Relaxed structures from a DFT study of W(NtBu)2(NMe2)2 adsorbed on bare anatase TiO2(101)

They can include metastable forms and reference structures, such as a clean host or a free molecule. Learned potentials proposed many of the starting structures, and made any amorphous part.

A slab (C12H30N4O160Ti80W), relaxed in r2SCAN+rVV10 with the first 60 atoms held:
287
Lattice="15.2732 0 0 -6.3596 12.6643 0 0 0 37" pbc="T T F"
O 1.022 1.132 5
O 8.659 1.132 5
O -1.777 3.665 5
O 5.859 3.665 5
O 3.06 6.198 5
O 10.697 6.198 5
O 0.261 8.731 5
O 7.897 8.731 5
O -2.538 11.264 5
O 5.098 11.264 5
O 3.832 1.424 5.66
O 11.469 1.424 5.66
O 1.033 3.957 5.66
O 8.669 3.957 5.66
O -1.767 6.49 5.66
O 5.87 6.49 5.66
O 3.071 9.023 5.66
O 10.707 9.023 5.66
O 0.272 11.556 5.66
O 7.908 11.556 5.66
Ti 2.092 2.314 5.878
Ti 9.729 2.314 5.878
Ti -0.707 4.847 5.878
Ti 6.929 4.847 5.878
Ti -3.506 7.38 5.878
Ti 4.13 7.38 5.878
Ti 1.331 9.913 5.878
Ti 8.968 9.913 5.878
Ti -1.468 12.445 5.878
Ti 6.168 12.445 5.878
Ti 0.23 0.257 6.408
Ti 7.866 0.257 6.408
O 6.208 1.238 6.402
O 13.845 1.238 6.402
Ti 5.067 2.79 6.408
Ti 12.704 2.79 6.408
O 3.409 3.77 6.402
O 11.046 3.77 6.402
Ti 2.268 5.323 6.408
Ti 9.905 5.323 6.408
O 0.61 6.303 6.402
O 8.247 6.303 6.402
Ti -0.531 7.856 6.408
Ti 7.105 7.856 6.408
O -2.189 8.836 6.402
O 5.447 8.836 6.402
Ti -3.331 10.389 6.408
Ti 4.306 10.389 6.408
O -4.988 11.369 6.402
O 2.648 11.369 6.402
O 1.455 1.611 7.378
O 9.092 1.611 7.378
O -1.344 4.144 7.378
O 6.293 4.144 7.378
O 3.494 6.676 7.378
O 11.13 6.676 7.378
O 0.694 9.209 7.378
O 8.331 9.209 7.378
O -2.105 11.742 7.378
O 5.532 11.742 7.378
O 4.786 2.475 8.444
O 12.415 2.474 8.45
O 1.984 5.008 8.444
O -0.815 7.54 8.449
O -3.616 10.072 8.449
O 4.022 10.072 8.447
O 8.858 12.605 8.447
O 9.615 5 8.467
O 6.823 7.535 8.452
O 1.223 12.602 8.456
Ti 1.114 1.241 9.319
Ti 8.746 1.232 9.307
Ti -1.688 3.773 9.322
Ti 5.964 3.77 9.316
Ti 3.163 6.302 9.319
Ti 10.769 6.281 9.322
Ti 0.36 8.831 9.319
Ti 7.994 8.833 9.323
Ti -2.445 11.365 9.32
Ti 5.196 11.373 9.32
O 2.781 0.264 9.382
O 10.417 0.267 9.387
O -0.018 2.801 9.382
O 7.621 2.795 9.393
O 4.827 5.332 9.385
O 12.453 5.332 9.388
O 2.026 7.865 9.382
O 9.658 7.861 9.389
O -0.776 10.395 9.384
O 6.861 10.398 9.383
O 5.19 0.11 9.916
O 12.825 0.112 9.927
O 2.39 2.647 9.915
O 10.025 2.643 9.936
O -0.411 5.18 9.917
O 7.229 5.172 9.938
O -3.208 7.711 9.922
O 4.433 7.709 9.93
O 1.632 10.242 9.925
O 9.269 10.242 9.921
Ti 4.042 1.658 9.976
Ti 11.681 1.665 9.99
Ti 1.242 4.199 9.977
Ti 8.882 4.182 10.048
Ti -1.564 6.732 9.985
Ti 6.09 6.726 9.994
Ti -4.347 9.252 9.989
Ti 3.288 9.261 9.983
Ti 0.473 11.778 10.011
Ti 8.124 11.789 9.984
O 0.398 0.456 10.842
O 8.033 0.455 10.848
O 5.246 2.98 10.841
O 12.873 2.986 10.845
O 2.441 5.517 10.838
O 7.281 8.049 10.85
O -0.359 8.054 10.847
O -3.148 10.576 10.847
O 4.485 10.579 10.842
O 10.071 5.513 10.862
O 3.772 1.34 11.929
O 0.965 3.886 11.94
O -1.832 6.419 11.948
O 3.003 8.954 11.949
O 7.847 11.475 11.949
O 11.397 1.355 11.959
O 8.594 3.868 12.009
O 5.812 6.407 11.962
O 10.641 8.951 11.955
O 0.198 11.47 11.969
Ti 0.115 0.146 12.802
Ti 7.759 0.145 12.762
Ti 4.977 2.678 12.783
Ti 12.586 2.678 12.815
Ti 2.171 5.205 12.797
Ti 9.753 5.163 12.834
Ti -0.631 7.735 12.801
Ti 7.001 7.731 12.818
Ti -3.438 10.272 12.809
Ti 4.206 10.277 12.804
O 6.614 1.682 12.906
O 14.244 1.69 12.872
O 3.823 4.226 12.862
O 11.439 4.22 12.882
O 8.648 6.746 12.891
O 1.022 6.758 12.866
O -1.78 9.284 12.893
O 5.855 9.283 12.877
O -4.584 11.819 12.857
O 3.063 11.83 12.861
Ti 3.043 0.564 13.445
O 1.379 1.539 13.399
O -1.423 4.074 13.4
O 6.218 4.056 13.446
O 3.43 6.599 13.401
O 11.057 6.603 13.399
O 0.623 9.124 13.438
O 8.262 9.127 13.419
O -2.174 11.66 13.424
O 5.469 11.666 13.397
Ti 10.686 0.565 13.479
O 9.016 1.527 13.464
Ti 0.243 3.108 13.457
Ti -2.572 5.636 13.463
Ti 5.094 5.625 13.486
Ti 9.934 8.148 13.474
Ti 2.298 8.164 13.468
Ti -0.529 10.669 13.547
Ti 7.131 10.688 13.47
Ti 7.872 3.066 13.641
O 4.198 1.878 14.31
O 1.417 4.405 14.332
O -1.385 6.93 14.344
O 3.47 9.467 14.345
O 0.697 11.99 14.325
O 8.297 11.998 14.344
O 11.853 1.882 14.359
O 9.063 4.397 14.403
O 6.271 6.921 14.36
O -4.169 9.46 14.352
O 2.72 0.183 15.379
O 10.427 0.159 15.416
O -0.1 2.754 15.402
O 4.754 5.268 15.433
O 12.371 5.286 15.412
O 2.01 7.763 15.408
O 9.623 7.786 15.425
O 6.798 10.33 15.419
O 7.541 2.742 15.542
O -0.791 10.36 15.507
Ti 0.448 11.747 16.242
O 5.625 0.623 16.294
Ti 3.968 1.585 16.304
O 2.804 3.133 16.326
Ti -1.634 6.635 16.348
O 13.232 0.582 16.407
Ti 11.568 1.573 16.396
O 10.419 3.106 16.444
Ti 1.151 4.078 16.369
O 0.003 5.637 16.387
O 7.643 5.631 16.437
Ti 5.993 6.609 16.402
O 4.86 8.166 16.395
Ti 3.204 9.14 16.381
Ti -4.458 9.184 16.377
O 2.065 10.687 16.396
O 9.687 10.721 16.39
Ti 8.017 11.702 16.372
Ti 8.716 4.026 16.455
O -2.756 8.236 16.452
Ti -0.734 2.046 16.895
Ti 4.111 4.566 16.929
Ti 11.74 4.594 16.919
Ti 1.336 7.082 16.893
Ti 8.983 7.082 16.924
Ti 6.185 9.618 16.923
Ti 3.398 12.134 16.9
Ti -4.268 12.198 16.897
O 8.047 0.403 16.989
O -0.377 8.004 17.04
O 0.343 0.414 17.079
O 12.809 2.938 17.136
O 7.233 7.98 17.148
Ti -1.505 9.615 17.098
Ti 6.851 1.935 17.197
O 5.143 2.919 17.18
O 2.372 5.437 17.166
O 10.019 5.459 17.183
O 4.438 10.493 17.163
O -3.213 10.562 17.151
O 3.156 0.757 17.728
O 10.78 0.677 17.804
O 0.37 3.195 17.785
O 5.185 5.745 17.814
O -2.434 5.773 17.779
O 2.394 8.267 17.792
O 10.03 8.305 17.795
O 7.249 10.816 17.794
O -0.335 11.082 17.824
O 7.962 3.217 17.914
H -5.209 12.626 19.21
N 6.413 0.881 19.252
H 0.614 9.009 19.315
N -1.458 9.484 19.284
H -0.48 7.611 19.44
H 1.88 12.467 19.443
H 8.436 1.564 19.484
H -2.811 7.871 19.493
H -3.553 9.478 19.539
H 4.752 2.123 19.652
C -0.325 8.654 19.737
H -4.974 10.918 19.697
W -0.986 11.598 19.708
C 7.791 0.735 19.79
C -2.686 8.901 19.845
H 6.329 2.907 19.911
C 5.765 1.972 20.018
H 2.476 1.758 20.132
C -5.053 11.947 20.051
N -2.617 12.088 20.113
H -5.953 12.015 20.666
H -0.254 8.693 20.826
H 7.766 0.696 20.881
H -2.634 8.885 20.94
C -3.82 12.381 20.854
C 2.467 1.23 21.086
H 5.72 1.728 21.086
N -0.109 11.293 21.194
H 1.54 1.474 21.61
H 3.309 1.569 21.691
H 1.979 9.821 21.963
H -3.769 10.571 22.054
H 2.427 11.529 22.06
C -3.799 11.652 22.2
C 1.834 10.743 22.529
C 0.349 11.125 22.551
H -0.27 9.049 22.792
H -4.694 11.898 22.775
H -2.923 11.951 22.775
H 7.105 0.578 22.878
C -0.456 10.02 23.248
H -1.524 10.23 23.196
H 5.465 0.073 23.307
C 0.155 12.439 23.319
H 2.204 10.589 23.545
H -0.162 9.96 24.298
H 0.47 12.314 24.357

A slab (C12H30N4O160Ti80W), relaxed in r2SCAN+rVV10 with the first 60 atoms held:
287
Lattice="15.2732 0 0 -6.3596 12.6643 0 0 0 37" pbc="T T F"
O 1.022 1.132 5
O 8.659 1.132 5
O -1.777 3.665 5
O 5.859 3.665 5
O 3.06 6.198 5
O 10.697 6.198 5
O 0.261 8.731 5
O 7.897 8.731 5
O -2.538 11.264 5
O 5.098 11.264 5
O 3.832 1.424 5.66
O 11.469 1.424 5.66
O 1.033 3.957 5.66
O 8.669 3.957 5.66
O -1.767 6.49 5.66
O 5.87 6.49 5.66
O 3.071 9.023 5.66
O 10.707 9.023 5.66
O 0.272 11.556 5.66
O 7.908 11.556 5.66
Ti 2.092 2.314 5.878
Ti 9.729 2.314 5.878
Ti -0.707 4.847 5.878
Ti 6.929 4.847 5.878
Ti -3.506 7.38 5.878
Ti 4.13 7.38 5.878
Ti 1.331 9.913 5.878
Ti 8.968 9.913 5.878
Ti -1.468 12.445 5.878
Ti 6.168 12.445 5.878
Ti 0.23 0.257 6.408
Ti 7.866 0.257 6.408
O 6.208 1.238 6.402
O 13.845 1.238 6.402
Ti 5.067 2.79 6.408
Ti 12.704 2.79 6.408
O 3.409 3.77 6.402
O 11.046 3.77 6.402
Ti 2.268 5.323 6.408
Ti 9.905 5.323 6.408
O 0.61 6.303 6.402
O 8.247 6.303 6.402
Ti -0.531 7.856 6.408
Ti 7.105 7.856 6.408
O -2.189 8.836 6.402
O 5.447 8.836 6.402
Ti -3.331 10.389 6.408
Ti 4.306 10.389 6.408
O -4.988 11.369 6.402
O 2.648 11.369 6.402
O 1.455 1.611 7.378
O 9.092 1.611 7.378
O -1.344 4.144 7.378
O 6.293 4.144 7.378
O 3.494 6.676 7.378
O 11.13 6.676 7.378
O 0.694 9.209 7.378
O 8.331 9.209 7.378
O -2.105 11.742 7.378
O 5.532 11.742 7.378
O 12.418 2.476 8.444
O 1.986 5.004 8.447
O 9.621 5.006 8.447
O -0.813 7.541 8.449
O 6.821 7.54 8.446
O 4.02 10.071 8.447
O 8.861 12.607 8.448
O 4.78 2.466 8.462
O -3.614 10.073 8.452
O 1.215 12.601 8.462
Ti 1.124 1.238 9.318
Ti 8.733 1.22 9.316
Ti 5.94 3.748 9.315
Ti -1.68 3.77 9.319
Ti 3.161 6.301 9.32
Ti 10.789 6.303 9.32
Ti 0.362 8.84 9.319
Ti 7.994 8.836 9.32
Ti -2.438 11.37 9.323
Ti 5.191 11.372 9.32
O 2.784 0.264 9.389
O 10.414 0.263 9.385
O -0.013 2.8 9.381
O 7.614 2.791 9.389
O 4.821 5.325 9.387
O 12.46 5.335 9.385
O 2.025 7.864 9.382
O 9.663 7.869 9.384
O -0.776 10.396 9.389
O 6.861 10.398 9.385
O 5.188 0.107 9.943
O 12.825 0.114 9.915
O 2.392 2.643 9.931
O 10.025 2.645 9.917
O -0.406 5.178 9.923
O 7.23 5.174 9.913
O -3.206 7.713 9.924
O 4.432 7.707 9.926
O 1.631 10.242 9.931
O 9.268 10.245 9.924
Ti 4.037 1.649 10.036
Ti 11.671 1.667 9.978
Ti 1.247 4.196 9.982
Ti 8.88 4.189 9.983
Ti -1.554 6.73 9.981
Ti 6.095 6.715 9.982
Ti -4.349 9.265 9.988
Ti 3.291 9.255 9.985
Ti 0.478 11.78 10.037
Ti 8.119 11.795 9.98
O 0.411 0.452 10.846
O 12.879 2.981 10.838
O 2.44 5.516 10.843
O 10.07 5.519 10.841
O 7.286 8.042 10.841
O -0.353 8.056 10.848
O 4.48 10.58 10.843
O 8.035 0.445 10.856
O 5.239 2.977 10.856
O -3.151 10.584 10.852
O 11.402 1.349 11.941
O 0.972 3.872 11.949
O 8.597 3.883 11.95
O -1.827 6.422 11.941
O 5.813 6.408 11.947
O 7.845 11.488 11.94
O 3.755 1.333 11.99
O 2.995 8.95 11.952
O 10.648 8.955 11.958
O 0.193 11.466 11.992
Ti 0.141 0.143 12.796
Ti 7.727 0.11 12.806
Ti 4.938 2.638 12.804
Ti 12.6 2.667 12.799
Ti 2.17 5.201 12.803
Ti 9.788 5.202 12.804
Ti 7 7.734 12.804
Ti -0.627 7.751 12.797
Ti -3.423 10.279 12.814
Ti 4.193 10.275 12.805
O 6.606 1.675 12.889
O 14.256 1.687 12.869
O 3.816 4.213 12.876
O 11.453 4.224 12.854
O 1.019 6.755 12.872
O 8.656 6.755 12.886
O -1.778 9.288 12.892
O 5.857 9.286 12.859
O -4.577 11.818 12.89
O 3.048 11.814 12.876
O 9.018 1.533 13.402
O -1.414 4.067 13.401
O 6.223 4.059 13.414
Ti -2.557 5.627 13.442
O 3.429 6.595 13.396
O 11.057 6.604 13.398
O 8.266 9.132 13.398
Ti 7.119 10.691 13.445
O 5.459 11.665 13.4
Ti 10.669 0.571 13.458
O 1.382 1.525 13.454
Ti 0.252 3.1 13.468
Ti 7.884 3.086 13.474
Ti 5.105 5.609 13.465
Ti 2.301 8.151 13.474
Ti 9.934 8.172 13.47
O 0.621 9.123 13.462
O -2.178 11.658 13.464
Ti 3.032 0.536 13.61
Ti -0.527 10.667 13.614
O 11.855 1.867 14.334
O 1.427 4.394 14.342
O 9.064 4.391 14.343
O -1.385 6.934 14.339
O 6.267 6.926 14.342
O 3.474 9.453 14.346
O 8.314 11.98 14.338
O 4.227 1.867 14.368
O -4.163 9.466 14.364
O 0.675 11.992 14.373
O 10.358 0.196 15.405
O -0.092 2.743 15.415
O 7.567 2.726 15.426
O 4.753 5.276 15.412
O 12.375 5.273 15.377
O 1.992 7.769 15.42
O 9.624 7.824 15.435
O 6.815 10.312 15.381
O 2.743 0.171 15.522
O -0.866 10.343 15.525
Ti -1.627 6.623 16.323
Ti 8.041 11.699 16.326
O 5.617 0.579 16.414
O 13.248 0.571 16.351
Ti 3.947 1.537 16.366
Ti 11.578 1.543 16.367
O 2.803 3.119 16.377
O 10.437 3.099 16.381
Ti 1.157 4.074 16.377
Ti 8.78 4.079 16.381
O 0.011 5.641 16.355
O 7.655 5.65 16.386
Ti 5.979 6.621 16.379
O -2.764 8.24 16.439
O 4.85 8.166 16.386
Ti -4.439 9.158 16.395
Ti 3.184 9.156 16.381
O 2.061 10.699 16.38
O 9.758 10.741 16.436
Ti 0.374 11.672 16.378
Ti -0.738 2.049 16.907
Ti 6.924 2.024 16.928
Ti 4.133 4.55 16.905
Ti 11.753 4.562 16.873
Ti 1.356 7.069 16.917
Ti 8.956 7.09 16.907
Ti 6.162 9.628 16.878
Ti 3.356 12.158 16.9
O 8.008 0.394 17.129
O 5.196 2.946 17.104
O 12.806 2.913 17.129
O 10.027 5.456 17.135
O 7.228 7.989 17.136
O 4.429 10.51 17.127
O 0.314 0.409 17.157
O 2.377 5.437 17.168
O -0.385 7.947 17.151
Ti -1.432 9.571 17.208
Ti -4.318 12.198 17.212
O -3.215 10.51 17.552
O -2.409 5.708 17.733
O 7.214 10.833 17.738
O 10.808 0.666 17.783
O 3.211 0.801 17.846
O 0.349 3.212 17.795
O 7.996 3.225 17.801
O 5.196 5.744 17.79
O 2.393 8.28 17.8
O 10.026 8.277 17.808
O -0.286 10.857 17.853
H 6.469 0.927 19.097
H 9.493 10.097 19.137
H -3.457 7.94 19.168
H -1.931 7.065 19.314
H 8.529 11.563 19.332
N -1.721 9.164 19.359
N -4.661 11.896 19.366
H 5.058 1.94 19.507
C -2.483 7.937 19.659
C 9.436 11.055 19.656
H 0.59 0.976 19.776
H 0.064 8.132 19.779
H 0.203 9.899 19.825
H 2.348 1.174 19.88
C 5.929 1.425 19.91
W -2.895 10.844 19.874
C 1.524 0.5 20.094
C -0.438 9.061 20.074
N -1.718 12.085 20.193
H 6.597 2.147 20.381
H 0.944 11.841 20.547
H -2.634 7.856 20.74
H 9.372 10.865 20.731
C 5.505 0.333 20.899
H 1.466 0.315 21.172
H -0.603 9.031 21.156
N -3.479 10.229 21.404
C 0.387 12.249 21.391
H 3.856 1.462 21.748
H 7.397 0.27 21.937
C 4.761 0.953 22.083
H 0.107 11.428 22.054
H 9.687 8.867 22.309
H 11.111 7.826 22.423
H 5.401 1.677 22.591
H 4.48 0.178 22.797
C -3.756 9.931 22.785
C 10.614 8.694 22.858
H -5.43 11.308 22.941
H -1.928 8.8 23.084
H -1.777 10.527 23.447
C -4.472 11.124 23.43
H -3.866 12.027 23.353
C -2.438 9.662 23.519
H 10.367 8.466 23.897
H -4.661 10.918 24.485
H -2.628 9.453 24.574

A slab (C12H30N4O160Ti80W), relaxed in r2SCAN+rVV10 with the first 60 atoms held:
287
Lattice="15.2732 0 0 -6.3596 12.6643 0 0 0 37" pbc="T T F"
O 1.022 1.132 5
O 8.659 1.132 5
O -1.777 3.665 5
O 5.859 3.665 5
O 3.06 6.198 5
O 10.697 6.198 5
O 0.261 8.731 5
O 7.897 8.731 5
O -2.538 11.264 5
O 5.098 11.264 5
O 3.832 1.424 5.66
O 11.469 1.424 5.66
O 1.033 3.957 5.66
O 8.669 3.957 5.66
O -1.767 6.49 5.66
O 5.87 6.49 5.66
O 3.071 9.023 5.66
O 10.707 9.023 5.66
O 0.272 11.556 5.66
O 7.908 11.556 5.66
Ti 2.092 2.314 5.878
Ti 9.729 2.314 5.878
Ti -0.707 4.847 5.878
Ti 6.929 4.847 5.878
Ti -3.506 7.38 5.878
Ti 4.13 7.38 5.878
Ti 1.331 9.913 5.878
Ti 8.968 9.913 5.878
Ti -1.468 12.445 5.878
Ti 6.168 12.445 5.878
Ti 0.23 0.257 6.408
Ti 7.866 0.257 6.408
O 6.208 1.238 6.402
O 13.845 1.238 6.402
Ti 5.067 2.79 6.408
Ti 12.704 2.79 6.408
O 3.409 3.77 6.402
O 11.046 3.77 6.402
Ti 2.268 5.323 6.408
Ti 9.905 5.323 6.408
O 0.61 6.303 6.402
O 8.247 6.303 6.402
Ti -0.531 7.856 6.408
Ti 7.105 7.856 6.408
O -2.189 8.836 6.402
O 5.447 8.836 6.402
Ti -3.331 10.389 6.408
Ti 4.306 10.389 6.408
O -4.988 11.369 6.402
O 2.648 11.369 6.402
O 1.455 1.611 7.378
O 9.092 1.611 7.378
O -1.344 4.144 7.378
O 6.293 4.144 7.378
O 3.494 6.676 7.378
O 11.13 6.676 7.378
O 0.694 9.209 7.378
O 8.331 9.209 7.378
O -2.105 11.742 7.378
O 5.532 11.742 7.378
O 4.784 2.476 8.448
O 1.982 5.01 8.444
O -0.815 7.54 8.446
O 6.822 7.537 8.447
O -3.615 10.073 8.446
O 4.024 10.075 8.449
O 8.858 12.604 8.447
O 12.412 2.47 8.462
O 9.617 4.998 8.462
O 1.223 12.607 8.452
Ti 1.115 1.241 9.32
Ti 8.759 1.239 9.323
Ti -1.703 3.753 9.316
Ti 5.961 3.772 9.318
Ti 3.157 6.303 9.319
Ti 10.777 6.281 9.315
Ti 0.352 8.836 9.32
Ti 7.998 8.835 9.32
Ti -2.442 11.37 9.32
Ti 5.199 11.373 9.319
O 2.785 0.268 9.385
O 10.42 0.265 9.389
O -0.022 2.797 9.386
O 7.621 2.797 9.389
O 4.824 5.333 9.381
O 12.451 5.324 9.389
O 2.024 7.869 9.384
O 9.658 7.859 9.387
O -0.773 10.402 9.384
O 6.862 10.398 9.382
O 5.192 0.114 9.924
O 12.827 0.111 9.931
O 2.389 2.647 9.915
O 10.025 2.64 9.943
O -0.412 5.178 9.917
O 7.229 5.176 9.931
O -3.207 7.708 9.913
O 4.431 7.712 9.923
O 1.631 10.247 9.924
O 9.268 10.24 9.926
Ti 11.675 1.649 10.037
Ti 4.042 1.665 9.98
Ti 1.235 4.2 9.978
Ti 8.874 4.182 10.036
Ti -1.556 6.723 9.983
Ti 6.084 6.729 9.982
Ti -4.342 9.248 9.982
Ti 3.283 9.263 9.981
Ti 0.488 11.799 9.988
Ti 8.128 11.788 9.985
O 0.402 0.449 10.843
O 5.248 2.986 10.846
O 2.442 5.515 10.838
O 7.276 8.049 10.843
O -0.366 8.052 10.841
O -3.151 10.576 10.841
O 4.483 10.59 10.848
O 8.045 0.454 10.852
O 12.872 2.979 10.857
O 10.075 5.511 10.857
O 3.768 1.357 11.94
O 0.965 3.883 11.941
O -1.84 6.417 11.95
O 5.808 6.406 11.949
O 10.649 8.941 11.947
O 3.009 8.956 11.941
O 11.389 1.335 11.993
O 8.592 3.867 11.99
O 0.211 11.489 11.958
O 7.831 11.484 11.952
Ti 0.116 0.145 12.805
Ti 7.773 0.149 12.814
Ti 12.563 2.644 12.807
Ti 4.977 2.677 12.796
Ti 2.163 5.201 12.799
Ti 9.774 5.172 12.804
Ti -0.649 7.736 12.804
Ti 7.006 7.736 12.803
Ti -3.437 10.268 12.804
Ti 4.209 10.285 12.797
O 6.619 1.688 12.89
O 14.243 1.684 12.876
O 3.819 4.221 12.869
O 11.442 4.21 12.889
O 8.652 6.747 12.876
O 1.016 6.758 12.854
O -1.781 9.29 12.886
O 5.855 9.29 12.872
O -4.58 11.82 12.858
O 3.058 11.822 12.893
Ti 3.041 0.561 13.445
O 1.381 1.535 13.4
O -1.419 4.067 13.402
O 3.422 6.602 13.401
O 11.059 6.593 13.414
Ti 2.279 8.161 13.442
O 0.62 9.138 13.398
O 8.265 9.129 13.396
O -2.171 11.666 13.398
O 9.018 1.528 13.464
Ti 0.232 3.105 13.458
O 6.218 4.059 13.454
Ti -2.553 5.62 13.474
Ti 5.088 5.634 13.468
Ti 9.941 8.143 13.465
Ti -0.503 10.706 13.47
Ti 7.138 10.685 13.475
O 5.457 11.658 13.462
Ti 10.669 0.537 13.614
Ti 7.868 3.07 13.611
O 4.236 1.851 14.338
O 1.418 4.401 14.334
O -1.373 6.926 14.343
O 6.263 6.929 14.342
O -4.17 9.46 14.342
O 3.451 9.468 14.339
O 8.31 11.988 14.346
O 11.87 1.862 14.373
O 9.063 4.402 14.368
O 0.673 12 14.364
O 2.737 0.183 15.381
O -0.079 2.73 15.405
O 4.744 5.278 15.415
O 12.402 5.261 15.426
O 1.938 7.808 15.377
O 9.588 7.811 15.412
O 6.827 10.303 15.42
O -0.813 10.358 15.435
O 10.329 0.213 15.526
O 7.578 2.706 15.522
Ti 3.963 1.57 16.326
Ti 3.209 9.158 16.323
O 5.68 0.612 16.436
O 13.256 0.57 16.38
Ti 11.569 1.543 16.378
O 2.811 3.106 16.351
O 10.453 3.114 16.413
Ti 1.141 4.078 16.367
Ti 8.782 4.072 16.366
O -0.001 5.634 16.381
O 7.638 5.654 16.377
Ti -1.657 6.614 16.381
Ti 5.993 6.61 16.377
O -2.783 8.184 16.386
O 4.847 8.176 16.355
Ti -4.459 9.156 16.378
O 9.685 10.702 16.386
O 2.072 10.775 16.439
Ti 0.396 11.694 16.395
Ti 8.02 11.692 16.381
Ti -0.722 2.029 16.9
Ti 4.098 4.584 16.908
Ti 11.76 4.559 16.928
Ti 1.315 7.097 16.873
Ti 8.969 7.085 16.905
Ti -1.482 9.625 16.907
Ti 6.191 9.604 16.917
Ti -4.276 12.163 16.878
O 0.351 0.381 17.127
O 12.843 2.929 17.13
O 2.368 5.448 17.129
O 10.032 5.481 17.104
O -0.41 7.991 17.135
O -3.209 10.524 17.136
Ti 6.877 2.069 17.212
O 5.149 2.945 17.157
O 7.213 7.972 17.168
O 4.45 10.482 17.152
Ti 3.403 12.107 17.208
O 7.979 0.381 17.551
O 3.136 0.704 17.738
O 2.427 8.243 17.733
O 0.371 3.201 17.783
O 8.046 3.337 17.846
O 5.185 5.748 17.795
O -2.441 5.76 17.801
O 10.032 8.279 17.79
O -0.412 10.813 17.808
O 7.229 10.815 17.8
O 10.909 0.728 17.854
H 11.297 3.462 19.093
H -0.946 12.633 19.136
H 1.376 10.477 19.169
H 4.451 1.436 19.333
H 2.902 9.601 19.314
N 6.534 1.767 19.366
N 3.113 11.7 19.361
H 9.888 4.475 19.509
C 5.357 0.926 19.656
C 2.35 10.473 19.66
H 5.426 3.512 19.776
H 4.897 10.668 19.779
H 5.037 12.434 19.826
W 8.299 0.715 19.877
H 7.184 3.709 19.881
C 10.761 3.96 19.909
C 6.36 3.035 20.095
C 4.396 11.596 20.075
N 9.476 1.956 20.195
H 11.431 4.683 20.377
H 12.139 1.714 20.541
H 5.293 0.736 20.732
H 2.199 10.391 20.741
C 10.34 2.869 20.898
H 6.302 2.851 21.172
H 4.231 11.565 21.157
N 7.715 0.102 21.407
C 11.583 2.121 21.387
H 8.693 3.997 21.752
H 12.235 2.807 21.931
H 11.305 1.3 22.05
C 9.599 3.489 22.084
H -0.748 11.406 22.323
H 0.677 10.367 22.439
H 10.239 4.214 22.59
H 9.321 2.714 22.8
C 1.082 12.474 22.79
H 5.766 1.185 22.943
C 0.18 11.236 22.871
H 2.912 11.347 23.091
H 7.33 1.908 23.348
H 9.421 0.411 23.446
C 6.725 1.005 23.431
C 2.402 12.21 23.523
H -0.065 11.013 23.911
H 6.538 0.803 24.487
H 2.214 12.005 24.578
